Relaxed structures from a DFT study of Ar on Ru's site at the basal ⟨a⟩ edge dislocation in Ru (P63/mmc)

They can include metastable forms and reference structures, such as a clean host or a free molecule. Learned potentials proposed many of the starting structures, and made any amorphous part.

The defect in the dipole's cell (ArRu743), relaxed in PBEsol with the first 499 atoms held:
744
Lattice="41.8698 0 0 0.0729 25.5336 2.3305 0 0 9.3219" pbc="T T T"
Ru 9.901 5.577 0.554
Ru 15.733 1.311 0.733
Ru 7.262 1.406 0.698
Ru 10.095 1.443 0.69
Ru 12.938 1.419 0.696
Ru 16.022 5.474 0.738
Ru 13.245 5.621 0.669
Ru 26.88 0.746 0.822
Ru 29.653 0.678 0.839
Ru 24.102 0.865 0.804
Ru 21.319 1.009 0.784
Ru 18.534 1.159 0.763
Ru 26.981 4.971 0.786
Ru 24.264 5.072 0.781
Ru 21.541 5.201 0.775
Ru 18.815 5.339 0.767
Ru 8.628 3.496 1.405
Ru 11.547 3.532 1.365
Ru 31.076 15.544 1.428
Ru 28.512 15.559 1.446
Ru 20.036 3.173 1.536
Ru 17.249 3.324 1.504
Ru 14.428 3.473 1.461
Ru 25.691 7.139 1.548
Ru 28.376 7.061 1.546
Ru 28.44 11.312 1.517
Ru 25.809 11.398 1.529
Ru 23.187 11.537 1.545
Ru 25.926 15.669 1.498
Ru 23.345 15.846 1.531
Ru 28.304 2.821 1.577
Ru 25.554 2.906 1.566
Ru 22.799 3.031 1.552
Ru 23.013 7.254 1.551
Ru 20.35 7.39 1.56
Ru 17.712 7.539 1.58
Ru 15.136 7.723 1.636
Ru 20.576 11.691 1.563
Ru 17.971 11.848 1.583
Ru 15.368 11.998 1.605
Ru 7.533 12.089 1.621
Ru 10.146 12.115 1.636
Ru 12.755 12.094 1.623
Ru 20.738 16.004 1.55
Ru 18.112 16.15 1.561
Ru 4.835 16.262 1.568
Ru 7.493 16.35 1.574
Ru 15.468 16.273 1.569
Ru 10.153 16.38 1.577
Ru 12.812 16.356 1.575
Ru 12.62 7.874 1.74
Ru 10.159 7.818 1.769
Ru 11.422 5.6 2.842
Ru 8.68 5.588 2.918
Ru 28.592 17.646 2.932
Ru 31.086 17.719 2.886
Ru 33.555 17.657 2.933
Ru 8.665 1.425 3.028
Ru 11.523 1.447 3.008
Ru 14.332 1.374 3.049
Ru 28.467 13.443 3.032
Ru 26.085 17.808 3.018
Ru 36.075 17.835 3.034
Ru 25.491 0.802 3.143
Ru 22.711 0.936 3.125
Ru 19.927 1.083 3.104
Ru 17.135 1.235 3.081
Ru 28.34 4.937 3.118
Ru 25.622 5.018 3.114
Ru 22.904 5.135 3.109
Ru 20.179 5.269 3.102
Ru 17.424 5.408 3.087
Ru 14.637 5.551 3.055
Ru 28.409 9.181 3.082
Ru 25.753 9.265 3.088
Ru 23.11 9.389 3.096
Ru 20.483 9.535 3.108
Ru 17.877 9.694 3.126
Ru 25.853 13.541 3.052
Ru 23.251 13.691 3.074
Ru 20.646 13.848 3.094
Ru 18.035 14.002 3.112
Ru 15.413 14.139 3.127
Ru 7.516 14.218 3.138
Ru 12.781 14.225 3.141
Ru 10.149 14.255 3.145
Ru 23.505 17.998 3.076
Ru 38.666 18.003 3.083
Ru 20.871 18.149 3.099
Ru 41.309 18.143 3.099
Ru 2.106 18.274 3.105
Ru 18.208 18.285 3.106
Ru 4.784 18.389 3.108
Ru 15.529 18.399 3.109
Ru 7.47 18.469 3.11
Ru 10.157 18.503 3.111
Ru 12.845 18.476 3.11
Ru 23.964 22.217 3.147
Ru 21.185 22.365 3.122
Ru 1.918 22.499 3.104
Ru 18.419 22.509 3.104
Ru 4.67 22.621 3.091
Ru 15.664 22.633 3.09
Ru 7.418 22.709 3.08
Ru 10.166 22.745 3.076
Ru 12.916 22.717 3.08
Ru 28.269 0.706 3.165
Ru 15.295 9.866 3.158
Ru 7.577 9.971 3.202
Ru 10.145 9.992 3.228
Ru 12.716 9.982 3.209
Ru 26.804 22.048 3.212
Ru 35.439 22.073 3.187
Ru 29.651 22.044 3.258
Ru 32.563 22.01 3.283
Ru 10.095 3.496 3.707
Ru 12.965 3.523 3.729
Ru 15.847 3.402 3.819
Ru 29.798 15.538 3.765
Ru 32.359 15.541 3.765
Ru 27.219 15.601 3.803
Ru 24.638 15.758 3.849
Ru 6.004 24.78 3.836
Ru 14.339 24.794 3.835
Ru 8.776 24.852 3.818
Ru 11.563 24.857 3.816
Ru 26.929 2.857 3.902
Ru 24.178 2.965 3.89
Ru 21.42 3.101 3.875
Ru 18.645 3.248 3.851
Ru 27.032 7.095 3.877
Ru 24.351 7.192 3.88
Ru 21.679 7.32 3.885
Ru 19.028 7.463 3.896
Ru 16.419 7.627 3.931
Ru 27.124 11.348 3.852
Ru 24.496 11.463 3.868
Ru 21.881 11.614 3.884
Ru 19.273 11.769 3.903
Ru 16.671 11.926 3.925
Ru 14.065 12.057 3.946
Ru 22.046 15.927 3.871
Ru 19.427 16.079 3.886
Ru 3.511 16.205 3.895
Ru 16.792 16.215 3.895
Ru 6.163 16.311 3.901
Ru 14.141 16.321 3.902
Ru 8.823 16.374 3.906
Ru 11.482 16.376 3.906
Ru 25.163 20.055 3.914
Ru 37.018 20.067 3.911
Ru 22.414 20.2 3.89
Ru 39.795 20.197 3.889
Ru 0.649 20.329 3.881
Ru 19.677 20.339 3.882
Ru 3.369 20.455 3.876
Ru 16.955 20.466 3.876
Ru 6.086 20.557 3.871
Ru 8.803 20.618 3.868
Ru 11.521 20.618 3.868
Ru 14.239 20.567 3.871
Ru 25.485 24.225 3.919
Ru 22.684 24.381 3.895
Ru 19.899 24.53 3.872
Ru 17.116 24.674 3.852
Ru 13.884 7.835 4.021
Ru 8.841 12.116 3.961
Ru 11.449 12.112 3.962
Ru 34.244 19.921 3.964
Ru 28.156 19.956 4.011
Ru 28.278 24.123 3.964
Ru 31.118 24.094 3.968
Ru 8.9 7.882 4.086
Ru 11.399 7.853 4.086
Ru 30.942 19.965 4.109
Ru 10.269 5.571 5.209
Ru 29.826 17.681 5.232
Ru 32.326 17.655 5.23
Ru 13.051 5.58 5.301
Ru 27.34 17.704 5.299
Ru 34.816 17.721 5.333
Ru 21.319 1.009 5.445
Ru 18.533 1.158 5.423
Ru 15.732 1.314 5.398
Ru 7.263 1.408 5.362
Ru 10.099 1.441 5.35
Ru 12.938 1.415 5.354
Ru 26.981 4.971 5.446
Ru 24.264 5.072 5.442
Ru 21.542 5.2 5.436
Ru 18.805 5.34 5.428
Ru 16.055 5.485 5.403
Ru 27.08 9.217 5.416
Ru 24.429 9.324 5.422
Ru 21.794 9.461 5.431
Ru 19.177 9.613 5.447
Ru 29.773 13.424 5.356
Ru 27.157 13.481 5.372
Ru 24.552 13.614 5.393
Ru 21.949 13.77 5.415
Ru 19.341 13.926 5.434
Ru 24.804 17.913 5.388
Ru 37.364 17.922 5.394
Ru 22.193 18.076 5.422
Ru 39.986 18.074 5.423
Ru 0.77 18.21 5.434
Ru 19.542 18.219 5.433
Ru 3.444 18.335 5.437
Ru 16.87 18.346 5.438
Ru 6.126 18.435 5.439
Ru 14.188 18.442 5.44
Ru 8.813 18.493 5.441
Ru 11.502 18.498 5.441
Ru 0.54 22.431 5.442
Ru 19.799 22.439 5.442
Ru 3.295 22.563 5.428
Ru 17.041 22.574 5.428
Ru 6.044 22.671 5.416
Ru 8.793 22.734 5.408
Ru 11.54 22.739 5.406
Ru 14.29 22.681 5.415
Ru 26.879 0.745 5.482
Ru 29.655 0.68 5.501
Ru 24.102 0.865 5.465
Ru 16.585 9.782 5.469
Ru 14.003 9.938 5.516
Ru 16.725 14.076 5.45
Ru 6.198 14.183 5.463
Ru 8.833 14.246 5.474
Ru 14.098 14.19 5.466
Ru 11.465 14.251 5.474
Ru 25.371 22.137 5.498
Ru 36.843 22.145 5.501
Ru 22.573 22.291 5.466
Ru 8.864 9.995 5.552
Ru 11.425 9.997 5.553
Ru 28.251 22.013 5.587
Ru 31.119 22.04 5.611
Ru 33.997 21.997 5.553
Ru 8.654 3.524 6.037
Ru 11.563 3.492 6.06
Ru 14.411 3.491 6.104
Ru 31.078 15.544 6.089
Ru 28.507 15.555 6.109
Ru 10.173 24.868 6.145
Ru 28.303 2.821 6.237
Ru 25.555 2.905 6.227
Ru 22.8 3.03 6.213
Ru 20.034 3.174 6.195
Ru 17.253 3.323 6.17
Ru 25.691 7.139 6.209
Ru 28.375 7.061 6.207
Ru 23.013 7.254 6.212
Ru 20.35 7.39 6.219
Ru 17.717 7.541 6.242
Ru 28.44 11.312 6.177
Ru 25.809 11.4 6.19
Ru 23.187 11.538 6.206
Ru 20.576 11.691 6.224
Ru 17.971 11.849 6.244
Ru 25.928 15.674 6.16
Ru 23.345 15.846 6.192
Ru 20.739 16.005 6.21
Ru 18.112 16.15 6.222
Ru 4.835 16.262 6.229
Ru 7.493 16.349 6.235
Ru 15.468 16.273 6.23
Ru 10.152 16.38 6.238
Ru 12.812 16.356 6.235
Ru 23.795 20.131 6.23
Ru 38.414 20.13 6.224
Ru 21.04 20.27 6.215
Ru 41.158 20.264 6.215
Ru 2.01 20.394 6.209
Ru 18.316 20.404 6.209
Ru 4.727 20.509 6.204
Ru 15.597 20.52 6.204
Ru 7.445 20.594 6.2
Ru 10.162 20.626 6.198
Ru 12.879 20.6 6.2
Ru 24.083 24.305 6.236
Ru 21.291 24.456 6.213
Ru 18.507 24.604 6.193
Ru 4.617 24.726 6.174
Ru 15.727 24.736 6.174
Ru 7.388 24.823 6.159
Ru 12.949 24.831 6.153
Ru 15.139 7.734 6.302
Ru 15.369 11.998 6.266
Ru 7.533 12.088 6.28
Ru 10.145 12.115 6.297
Ru 12.755 12.094 6.286
Ru 26.579 19.988 6.261
Ru 35.618 19.996 6.271
Ru 29.694 24.09 6.309
Ru 32.552 24.109 6.29
Ru 26.886 24.164 6.268
Ru 10.139 7.82 6.431
Ru 12.633 7.89 6.387
Ru 32.526 19.946 6.404
Ru 29.79 19.934 6.478
Ru 8.727 5.606 7.514
Ru 31.066 17.72 7.548
Ru 11.46 5.591 7.553
Ru 33.562 17.645 7.607
Ru 28.604 17.662 7.579
Ru 17.135 1.237 7.741
Ru 8.673 1.441 7.674
Ru 11.529 1.432 7.689
Ru 14.325 1.382 7.705
Ru 14.614 5.551 7.693
Ru 28.409 9.181 7.743
Ru 25.753 9.266 7.749
Ru 28.466 13.443 7.695
Ru 25.854 13.541 7.713
Ru 23.251 13.691 7.735
Ru 26.087 17.817 7.684
Ru 36.074 17.832 7.694
Ru 23.509 18.001 7.739
Ru 38.669 18.001 7.742
Ru 7.418 22.709 7.742
Ru 10.167 22.744 7.737
Ru 12.915 22.716 7.74
Ru 28.265 0.705 7.822
Ru 25.493 0.8 7.807
Ru 22.712 0.935 7.785
Ru 19.926 1.083 7.765
Ru 28.34 4.937 7.779
Ru 25.622 5.018 7.775
Ru 22.904 5.135 7.77
Ru 20.178 5.269 7.763
Ru 17.427 5.41 7.752
Ru 23.109 9.389 7.757
Ru 20.483 9.535 7.768
Ru 17.878 9.694 7.788
Ru 15.296 9.871 7.82
Ru 20.646 13.849 7.755
Ru 18.035 14.002 7.772
Ru 15.413 14.14 7.789
Ru 7.516 14.219 7.8
Ru 12.781 14.225 7.801
Ru 10.149 14.255 7.806
Ru 20.871 18.149 7.758
Ru 41.309 18.143 7.761
Ru 2.105 18.275 7.767
Ru 18.207 18.285 7.767
Ru 4.785 18.389 7.769
Ru 15.53 18.399 7.77
Ru 7.469 18.47 7.771
Ru 10.158 18.503 7.772
Ru 12.845 18.476 7.771
Ru 23.968 22.215 7.813
Ru 21.182 22.366 7.782
Ru 1.919 22.499 7.765
Ru 18.419 22.508 7.765
Ru 4.671 22.622 7.751
Ru 15.664 22.633 7.752
Ru 7.572 9.978 7.861
Ru 10.147 9.992 7.889
Ru 12.711 9.979 7.872
Ru 32.588 22.04 7.914
Ru 26.789 22.065 7.855
Ru 35.429 22.061 7.863
Ru 29.669 22.006 7.952
Ru 7.233 3.523 8.403
Ru 10.09 3.501 8.373
Ru 12.978 3.547 8.415
Ru 29.799 15.545 8.422
Ru 32.359 15.534 8.429
Ru 21.419 3.101 8.536
Ru 18.647 3.249 8.515
Ru 15.836 3.402 8.469
Ru 27.032 7.094 8.539
Ru 24.351 7.193 8.541
Ru 21.679 7.32 8.545
Ru 27.124 11.346 8.514
Ru 24.496 11.464 8.529
Ru 21.881 11.613 8.545
Ru 27.218 15.601 8.463
Ru 24.641 15.761 8.508
Ru 22.045 15.927 8.533
Ru 19.428 16.078 8.547
Ru 39.789 20.197 8.549
Ru 0.649 20.33 8.542
Ru 19.678 20.338 8.543
Ru 3.37 20.455 8.537
Ru 16.956 20.466 8.537
Ru 6.086 20.557 8.532
Ru 8.803 20.615 8.529
Ru 11.521 20.622 8.529
Ru 14.238 20.566 8.532
Ru 19.899 24.531 8.533
Ru 17.116 24.675 8.513
Ru 6.003 24.781 8.498
Ru 8.778 24.85 8.479
Ru 14.338 24.793 8.495
Ru 11.565 24.858 8.479
Ru 26.929 2.857 8.563
Ru 24.178 2.964 8.551
Ru 19.03 7.463 8.559
Ru 16.42 7.631 8.595
Ru 19.273 11.769 8.564
Ru 16.671 11.928 8.587
Ru 8.841 12.112 8.62
Ru 11.449 12.118 8.625
Ru 14.064 12.053 8.607
Ru 3.511 16.204 8.556
Ru 16.792 16.216 8.557
Ru 6.163 16.312 8.562
Ru 14.141 16.32 8.564
Ru 8.823 16.373 8.567
Ru 11.483 16.377 8.567
Ru 27.972 19.916 8.646
Ru 34.109 19.956 8.64
Ru 25.195 20.064 8.578
Ru 37.046 20.061 8.569
Ru 22.405 20.2 8.551
Ru 28.279 24.119 8.621
Ru 31.122 24.092 8.628
Ru 25.484 24.228 8.584
Ru 22.684 24.38 8.554
Ru 13.888 7.837 8.66
Ru 8.905 7.877 8.739
Ru 11.405 7.865 8.753
Ru 31.312 19.96 8.766
Ru 29.821 17.669 9.887
Ru 32.321 17.66 9.899
Ru 29.773 13.418 10.015
Ru 27.158 13.485 10.033
Ru 27.336 17.702 9.981
Ru 34.813 17.72 9.978
Ru 24.803 17.91 10.046
Ru 27.08 9.218 10.076
Ru 24.429 9.323 10.083
Ru 21.794 9.461 10.093
Ru 19.177 9.613 10.107
Ru 16.581 9.779 10.133
Ru 24.551 13.611 10.053
Ru 21.949 13.771 10.076
Ru 19.341 13.926 10.095
Ru 16.725 14.075 10.112
Ru 6.198 14.181 10.124
Ru 8.833 14.248 10.134
Ru 11.465 14.249 10.136
Ru 14.098 14.192 10.126
Ru 37.364 17.924 10.055
Ru 22.192 18.076 10.081
Ru 39.985 18.074 10.086
Ru 0.77 18.21 10.094
Ru 19.542 18.219 10.095
Ru 3.444 18.335 10.098
Ru 16.87 18.346 10.099
Ru 6.126 18.434 10.101
Ru 14.188 18.444 10.101
Ru 8.813 18.495 10.102
Ru 11.502 18.497 10.102
Ru 22.571 22.291 10.124
Ru 0.54 22.431 10.102
Ru 19.8 22.439 10.104
Ru 3.295 22.563 10.089
Ru 17.041 22.575 10.089
Ru 6.044 22.671 10.077
Ru 8.793 22.735 10.068
Ru 11.541 22.739 10.069
Ru 14.289 22.68 10.076
Ru 14.004 9.938 10.177
Ru 8.863 10.001 10.21
Ru 11.424 9.991 10.218
Ru 28.238 21.991 10.223
Ru 33.982 22.011 10.238
Ru 25.381 22.137 10.17
Ru 36.852 22.145 10.153
Ru 31.124 22.035 10.268
Ru 4.617 24.724 10.837
Ru 15.725 24.739 10.833
Ru 7.392 24.823 10.816
Ru 12.953 24.833 10.817
Ru 10.167 24.869 10.807
Ru 26.602 19.988 10.945
Ru 35.639 19.993 10.914
Ru 23.791 20.129 10.887
Ru 38.411 20.131 10.888
Ru 21.041 20.27 10.877
Ru 41.159 20.264 10.876
Ru 2.01 20.394 10.87
Ru 18.316 20.404 10.87
Ru 4.728 20.509 10.865
Ru 15.597 20.52 10.865
Ru 7.445 20.593 10.861
Ru 10.162 20.626 10.859
Ru 12.88 20.6 10.861
Ru 26.892 24.157 10.934
Ru 24.082 24.303 10.898
Ru 21.292 24.456 10.874
Ru 18.506 24.604 10.854
Ru 29.687 24.105 10.951
Ru 32.544 24.093 10.967
Ru 29.75 19.946 11.086
Ru 32.478 19.928 11.131
Ru 4.473 1.297 0.74
Ru 4.176 5.471 0.748
Ru 7.104 5.578 0.682
Ru 32.438 0.683 0.839
Ru 35.21 0.747 0.819
Ru 37.988 0.861 0.806
Ru 40.77 1.001 0.787
Ru 1.681 1.145 0.762
Ru 29.697 4.915 0.788
Ru 32.413 4.919 0.787
Ru 35.128 4.97 0.784
Ru 37.844 5.056 0.792
Ru 40.577 5.184 0.786
Ru 1.436 5.33 0.766
Ru 0.199 3.161 1.537
Ru 2.968 3.308 1.514
Ru 5.789 3.47 1.457
Ru 31.062 7.032 1.545
Ru 33.743 7.064 1.547
Ru 39.115 7.256 1.548
Ru 31.071 11.28 1.512
Ru 33.703 11.317 1.517
Ru 36.334 11.412 1.53
Ru 38.962 11.549 1.549
Ru 33.65 15.557 1.456
Ru 36.23 15.685 1.505
Ru 38.817 15.855 1.537
Ru 31.049 2.79 1.58
Ru 33.796 2.821 1.576
Ru 36.54 2.9 1.566
Ru 39.3 3.027 1.559
Ru 36.45 7.143 1.555
Ru 41.768 7.388 1.565
Ru 2.559 7.531 1.578
Ru 5.151 7.699 1.621
Ru 41.582 11.695 1.56
Ru 2.319 11.84 1.58
Ru 4.922 11.984 1.602
Ru 41.43 15.999 1.55
Ru 2.191 16.141 1.561
Ru 7.664 7.888 1.709
Ru 5.602 5.536 3.047
Ru 31.077 13.421 3.021
Ru 33.687 13.448 3.037
Ru 36.597 0.797 3.143
Ru 39.378 0.935 3.125
Ru 0.292 1.071 3.105
Ru 3.075 1.22 3.083
Ru 5.877 1.365 3.051
Ru 31.055 4.909 3.119
Ru 33.768 4.937 3.114
Ru 36.481 5.007 3.11
Ru 39.21 5.14 3.133
Ru 0.075 5.255 3.099
Ru 2.811 5.399 3.091
Ru 31.067 9.157 3.079
Ru 33.724 9.187 3.079
Ru 36.378 9.285 3.086
Ru 39.033 9.387 3.116
Ru 41.669 9.548 3.105
Ru 2.409 9.684 3.12
Ru 36.299 13.556 3.053
Ru 38.905 13.693 3.079
Ru 41.516 13.853 3.094
Ru 2.261 13.994 3.111
Ru 4.884 14.128 3.126
Ru 38.25 22.214 3.148
Ru 41.03 22.36 3.12
Ru 31.044 0.667 3.172
Ru 33.826 0.706 3.159
Ru 4.993 9.85 3.151
Ru 4.378 3.385 3.818
Ru 7.22 3.535 3.766
Ru 37.732 7.196 3.811
Ru 40.49 7.324 3.822
Ru 29.756 11.286 3.843
Ru 32.387 11.29 3.844
Ru 34.941 15.612 3.812
Ru 29.677 2.797 3.911
Ru 32.423 2.798 3.91
Ru 35.167 2.855 3.901
Ru 37.919 2.95 3.883
Ru 40.684 3.083 3.868
Ru 1.582 3.236 3.857
Ru 29.718 7.038 3.876
Ru 32.402 7.041 3.876
Ru 35.087 7.097 3.878
Ru 1.241 7.457 3.897
Ru 3.863 7.609 3.921
Ru 35.019 11.355 3.854
Ru 37.652 11.485 3.863
Ru 40.275 11.632 3.877
Ru 1.017 11.768 3.9
Ru 3.62 11.915 3.922
Ru 6.226 12.044 3.942
Ru 37.519 15.779 3.852
Ru 40.12 15.934 3.874
Ru 0.874 16.075 3.887
Ru 36.746 24.234 3.919
Ru 39.541 24.376 3.894
Ru 0.452 24.522 3.873
Ru 3.23 24.661 3.855
Ru 6.408 7.811 3.983
Ru 33.952 24.122 3.956
Ru 40.772 1.002 5.445
Ru 1.683 1.145 5.425
Ru 4.474 1.293 5.398
Ru 29.697 4.917 5.449
Ru 35.119 4.958 5.445
Ru 37.811 5.002 5.424
Ru 40.617 5.135 5.42
Ru 1.439 5.322 5.428
Ru 4.208 5.464 5.408
Ru 6.976 5.612 5.356
Ru 29.737 9.161 5.41
Ru 32.393 9.16 5.412
Ru 35.05 9.234 5.412
Ru 37.694 9.396 5.409
Ru 40.374 9.546 5.413
Ru 1.109 9.618 5.443
Ru 32.379 13.42 5.356
Ru 34.994 13.495 5.376
Ru 37.602 13.624 5.395
Ru 40.212 13.779 5.416
Ru 0.954 13.924 5.433
Ru 3.571 14.063 5.448
Ru 32.44 0.68 5.499
Ru 35.208 0.745 5.481
Ru 37.986 0.862 5.463
Ru 32.408 4.916 5.45
Ru 3.709 9.762 5.466
Ru 6.281 9.925 5.505
Ru 39.645 22.29 5.46
Ru 5.782 3.459 6.131
Ru 33.645 15.562 6.115
Ru 31.049 2.79 6.242
Ru 33.792 2.819 6.239
Ru 36.535 2.894 6.232
Ru 39.302 3.034 6.215
Ru 0.203 3.155 6.203
Ru 2.976 3.309 6.172
Ru 31.057 7.032 6.207
Ru 33.761 7.065 6.202
Ru 36.35 7.135 6.209
Ar 39.082 7.202 6.214
Ru 41.85 7.389 6.221
Ru 2.546 7.53 6.229
Ru 31.07 11.281 6.172
Ru 33.701 11.32 6.18
Ru 36.331 11.418 6.193
Ru 38.963 11.54 6.208
Ru 41.586 11.705 6.225
Ru 2.321 11.842 6.242
Ru 36.231 15.689 6.167
Ru 38.817 15.84 6.195
Ru 41.43 16.005 6.212
Ru 2.19 16.139 6.222
Ru 38.146 24.3 6.236
Ru 40.932 24.446 6.215
Ru 1.841 24.59 6.195
Ru 5.152 7.696 6.282
Ru 4.923 11.986 6.263
Ru 35.339 24.162 6.268
Ru 7.672 7.878 6.382
Ru 3.074 1.221 7.745
Ru 5.874 1.362 7.714
Ru 5.579 5.539 7.725
Ru 31.068 9.156 7.739
Ru 33.728 9.189 7.744
Ru 36.4 9.261 7.743
Ru 31.075 13.421 7.682
Ru 33.688 13.446 7.697
Ru 36.3 13.544 7.715
Ru 38.905 13.702 7.74
Ru 31.049 0.665 7.833
Ru 33.824 0.708 7.825
Ru 36.599 0.807 7.803
Ru 39.379 0.932 7.788
Ru 0.29 1.079 7.767
Ru 31.056 4.91 7.779
Ru 33.771 4.935 7.78
Ru 36.503 5.026 7.77
Ru 39.215 5.073 7.814
Ru 0.047 5.273 7.76
Ru 2.813 5.398 7.753
Ru 39.032 9.468 7.788
Ru 41.651 9.52 7.76
Ru 2.405 9.689 7.785
Ru 4.992 9.846 7.81
Ru 41.514 13.841 7.757
Ru 2.26 13.993 7.772
Ru 4.884 14.128 7.787
Ru 38.256 22.218 7.805
Ru 41.028 22.356 7.782
Ru 40.687 3.084 8.544
Ru 1.579 3.24 8.516
Ru 4.37 3.385 8.488
Ru 29.719 7.039 8.537
Ru 32.402 7.04 8.536
Ru 35.084 7.097 8.54
Ru 29.756 11.287 8.504
Ru 32.386 11.288 8.505
Ru 35.022 11.353 8.514
Ru 37.647 11.485 8.536
Ru 40.278 11.629 8.548
Ru 34.94 15.611 8.471
Ru 37.521 15.774 8.514
Ru 40.12 15.933 8.535
Ru 0.873 16.072 8.547
Ru 0.45 24.517 8.534
Ru 3.231 24.662 8.516
Ru 29.677 2.797 8.57
Ru 32.421 2.798 8.571
Ru 35.172 2.859 8.563
Ru 37.914 2.952 8.556
Ru 37.733 7.193 8.615
Ru 40.495 7.326 8.619
Ru 1.247 7.457 8.553
Ru 3.863 7.607 8.584
Ru 1.015 11.765 8.562
Ru 3.62 11.913 8.582
Ru 6.224 12.047 8.604
Ru 33.954 24.126 8.622
Ru 36.746 24.227 8.578
Ru 39.542 24.387 8.555
Ru 6.411 7.811 8.658
Ru 32.38 13.423 10.019
Ru 34.996 13.489 10.035
Ru 29.738 9.159 10.072
Ru 32.397 9.162 10.071
Ru 35.056 9.225 10.074
Ru 37.709 9.347 10.09
Ru 40.352 9.48 10.099
Ru 1.106 9.611 10.102
Ru 3.703 9.763 10.125
Ru 37.603 13.627 10.06
Ru 40.21 13.778 10.081
Ru 0.953 13.922 10.094
Ru 3.571 14.063 10.11
Ru 39.642 22.287 10.123
Ru 6.284 9.923 10.167
Ru 35.345 24.166 10.926
Ru 38.146 24.302 10.896
Ru 40.931 24.445 10.875
Ru 1.84 24.592 10.855
